Relaxed point defects in UIrGa (P-62m)

Each is one defect in a periodic cell, named by the atoms that it adds and removes. Nearby atoms may have rearranged, and its site needn't be the most stable one. Unless it was free, the lattice is the bulk crystal's, which may come from another functional.

One interstitial H atom (Ga6HIr6U6, net moment 0.3 μB), relaxed in r2SCAN with the lattice free:
19
Lattice="-7.0708 -0.0009 0 -14.1416 -0.0018 7.9744 17.6778 6.1267 -11.9616" pbc="T T T"
Ir 7.068 4.082 -5.989
Ga 4.374 4.641 -6.039
U 5.539 2.543 -4.01
U 2.11 3.516 -4.01
U -0.6 6.011 -4.01
Ir 3.547 6.083 -4.01
Ga 0.868 1.469 -2.01
Ir -3.531 2.04 -1.975
Ir -0.003 4.081 -2.032
Ga -2.697 4.641 -1.981
H -3.521 2.032 -0.023
U -8.43 2.585 -0.023
U -5.068 3.655 -0.023
Ga -8.776 0.013 1.94
Ir -10.602 2.039 1.929
Ga -6.203 1.468 1.964
Ir -7.117 0.043 3.964
U -11.203 0.064 3.964
Ga -15.847 0.012 5.988
